Relaxed structures: Pm-3n Nb3Pt(111) on Fm-3m NiSi2(111)

1 cell of Nb3Pt(111) on 4 of NiSi2(111), with [01-1] along [10-1]; the film is strained by +4.2% and +4.2% in the plane and −4.5% along its normal. The learned potential PET-MAD placed the film on the substrate, for up to three pairs of terminations. DFT then relaxed up to 6 Å on each side of the interface, with the rest of the substrate held and the rest of the film rigid, and the same atoms of each slab alone.

The interface (24 Nb, 16 Ni, 8 Pt and 32 Si atoms), relaxed in r2SCAN+rVV10:
80
Lattice="7.6007 0 0 -3.8004 6.5824 0 0 0 35.84" pbc="T T F"
Si -0.003 2.198 6.897
Si 3.797 2.198 6.897
Si -1.903 5.489 6.897
Si 1.897 5.489 6.897
Ni 3.797 0.004 7.657
Ni 7.597 0.004 7.657
Ni 1.897 3.296 7.657
Ni 5.697 3.296 7.657
Si 1.897 1.102 8.377
Si 5.697 1.102 8.377
Si -0.003 4.393 8.377
Si 3.797 4.393 8.377
Si 3.798 0.001 9.945
Si 7.598 0.001 9.945
Si 1.898 3.292 9.945
Si 5.698 3.292 9.945
Ni 1.897 1.099 10.741
Ni 5.698 1.099 10.741
Ni -0.003 4.39 10.741
Ni 3.798 4.39 10.741
Si -0.002 2.196 11.491
Si 3.798 2.196 11.491
Si -1.902 5.487 11.491
Si 1.898 5.487 11.491
Si 5.7 1.115 13.042
Si -0.016 4.384 13.041
Si 3.813 4.382 13.043
Si 1.899 1.101 13.115
Ni 1.898 5.488 13.712
Ni -0.034 2.216 13.844
Ni 3.831 2.216 13.847
Ni -1.901 5.452 13.844
Si 1.9 3.324 14.571
Si 0.022 6.571 14.57
Si 3.773 6.573 14.566
Si -1.901 3.296 14.812
Si 1.903 5.49 15.993
Si -0.049 2.269 16.245
Si -1.932 5.405 16.248
Si 3.894 2.209 16.25
Ni -0.004 0.015 16.771
Ni 1.919 3.297 16.778
Ni -0.007 6.574 16.776
Ni -1.893 3.292 17.28
Si 1.9 1.104 17.392
Si 6.403 1.271 18.336
Si 3.611 3.717 18.339
Si -0.492 4.91 18.341
Pt 1.9 5.489 18.433
Nb 3.842 1.232 19.213
Nb 0.839 2.716 19.224
Nb -2.759 5.964 19.218
Pt -1.89 3.304 20.084
Nb 6.707 0.492 20.789
Nb 2.77 3.843 20.79
Nb 0.04 5.578 20.789
Pt 1.911 1.111 21.43
Nb 4.713 1.661 22.124
Nb 0.026 3.268 22.128
Nb -2.818 4.983 22.126
Pt 1.904 5.503 22.944
Nb -0.015 1.13 23.572
Nb 2.89 2.771 23.575
Nb -0.948 6.017 23.577
Pt -1.89 3.302 24.31
Nb 4.729 0.57 25
Nb 0.963 3.822 24.998
Nb 3.827 5.521 24.993
Pt 1.91 1.107 25.759
Nb -0.962 4.98 26.45
Nb -0.898 1.652 26.451
Nb 3.783 3.275 26.454
Pt 1.909 5.503 26.985
Nb 3.799 0.996 27.888
Nb 1.061 2.812 27.885
Nb -2.938 6.103 27.882
Pt -1.891 3.3 28.514
Nb 6.375 0.717 29.012
Nb 3.13 4.013 29.015
Nb 0.016 5.185 29.008

The strained slab of Pm-3n Nb3Pt(111) alone (24 Nb and 8 Pt atoms), relaxed in r2SCAN+rVV10:
32
Lattice="7.6007 0 0 -3.8004 6.5824 0 0 0 23.04" pbc="T T F"
Pt 1.923 5.498 6.479
Nb 3.794 1.363 7
Nb 0.761 2.605 7.002
Nb -2.602 5.934 7.004
Pt -1.881 3.301 7.569
Nb 6.776 0.565 8.224
Nb 2.817 3.753 8.221
Nb -0.04 5.593 8.22
Pt 1.916 1.11 9.041
Nb 4.761 1.633 9.643
Nb 0.043 3.317 9.641
Nb -2.854 4.969 9.64
Pt 1.916 5.502 10.368
Nb 0.005 1.11 11.091
Nb 2.869 2.77 11.093
Nb -0.921 6.037 11.09
Pt -1.882 3.304 11.819
Nb 4.736 0.571 12.51
Nb 0.971 3.824 12.507
Nb 3.835 5.522 12.502
Pt 1.918 1.108 13.268
Nb -0.89 1.654 13.96
Nb 3.79 3.276 13.963
Nb -0.954 4.982 13.959
Pt 1.917 5.505 14.495
Nb 3.807 0.997 15.397
Nb 1.069 2.813 15.395
Nb -2.93 6.105 15.392
Pt -1.884 3.302 16.023
Nb 6.382 0.718 16.522
Nb 3.138 4.014 16.524
Nb 0.024 5.187 16.517

The interface (24 Nb, 16 Ni, 8 Pt and 32 Si atoms), relaxed in r2SCAN+rVV10:
80
Lattice="7.6007 0 0 -3.8004 6.5824 0 0 0 35.84" pbc="T T F"
Si -0.003 2.198 6.782
Si 3.797 2.198 6.782
Si -1.903 5.489 6.782
Si 1.897 5.489 6.782
Ni 3.797 0.004 7.542
Ni 7.597 0.004 7.542
Ni 1.897 3.296 7.542
Ni 5.697 3.296 7.542
Si 1.897 1.102 8.262
Si 5.697 1.102 8.262
Si -0.003 4.393 8.262
Si 3.797 4.393 8.262
Si 3.798 0.001 9.829
Si 7.598 0.001 9.829
Si 1.898 3.292 9.829
Si 5.698 3.292 9.829
Ni 1.897 1.099 10.626
Ni 5.698 1.099 10.626
Ni -0.003 4.39 10.626
Ni 3.798 4.39 10.626
Si -0.002 2.196 11.376
Si 3.798 2.196 11.376
Si -1.902 5.487 11.376
Si 1.898 5.487 11.376
Si 1.891 1.102 12.926
Si 5.698 1.093 12.946
Si -0.012 4.399 12.942
Si 3.783 4.39 12.935
Ni 0.002 2.2 13.706
Ni 3.792 2.189 13.697
Ni -1.932 5.503 13.678
Ni 1.894 5.484 13.729
Si 5.687 3.313 14.471
Si -0.034 6.568 14.507
Si 7.576 0.016 14.55
Si 1.9 3.291 14.556
Si 3.732 2.172 16.023
Si 0.014 2.259 16.006
Si -1.978 5.507 16.003
Si 1.832 5.424 16.071
Ni 5.638 3.317 16.713
Ni 7.557 0.003 16.839
Ni -0.093 6.538 16.789
Ni 1.939 3.264 16.868
Si 5.575 1.135 17.324
Si 3.813 4.434 17.678
Si 2.046 1 17.883
Si -0.897 4.832 18.263
Nb 0.01 2.112 18.61
Nb 1.679 5.63 18.773
Nb 5.075 2.766 19.301
Pt 2.483 3.239 19.659
Nb -3.125 5.84 19.865
Nb 3.469 0.402 19.993
Nb -0.434 3.978 20.606
Pt 6.36 1.141 21.029
Nb 1.617 1.695 21.608
Nb 1.644 5.099 21.692
Nb 4.426 3.571 21.806
Pt -1.257 5.74 22.437
Nb 4.426 1.218 23.089
Nb -0.273 2.842 23.143
Nb 3.534 6.126 23.095
Pt 2.518 3.396 23.847
Nb 1.551 0.649 24.537
Nb -2.224 3.934 24.538
Nb 0.617 5.611 24.532
Pt 6.318 1.203 25.273
Nb 3.512 1.746 25.976
Nb 0.588 3.367 25.979
Nb 3.443 5.08 25.978
Pt -1.287 5.595 26.597
Nb 0.661 1.102 27.383
Nb 5.432 2.94 27.388
Nb 1.452 6.151 27.381
Pt 2.52 3.391 28.015
Nb 3.333 0.827 28.607
Nb -0.115 3.974 28.605
Nb 4.325 5.4 28.603
Pt 6.316 1.192 29.135

The strained slab of Pm-3n Nb3Pt(111) alone (24 Nb and 8 Pt atoms), relaxed in r2SCAN+rVV10:
32
Lattice="7.6007 0 0 -3.8004 6.5824 0 0 0 23.04" pbc="T T F"
Nb 0.428 1.593 6.501
Nb 4.931 2.564 6.501
Nb 1.831 5.983 6.499
Pt 2.396 3.382 6.956
Nb 3.419 0.59 7.634
Nb -0.536 3.886 7.632
Nb 4.297 5.665 7.633
Pt 6.195 1.185 8.489
Nb 1.431 1.705 9.063
Nb 4.327 3.386 9.062
Nb 1.424 5.05 9.064
Pt -1.406 5.574 9.813
Nb 4.264 1.164 10.483
Nb -0.461 2.872 10.486
Nb 3.385 6.104 10.484
Pt 2.397 3.378 11.235
Nb 1.43 0.631 11.925
Nb 5.255 3.916 11.925
Nb 0.496 5.593 11.92
Pt 6.197 1.185 12.661
Nb 3.391 1.728 13.364
Nb 0.467 3.349 13.367
Nb 3.322 5.062 13.366
Pt -1.408 5.577 13.985
Nb 0.54 1.085 14.77
Nb 5.311 2.922 14.776
Nb 1.33 6.133 14.769
Pt 2.398 3.373 15.403
Nb 3.212 0.809 15.995
Nb -0.236 3.956 15.993
Nb 4.204 5.383 15.991
Pt 6.195 1.174 16.522
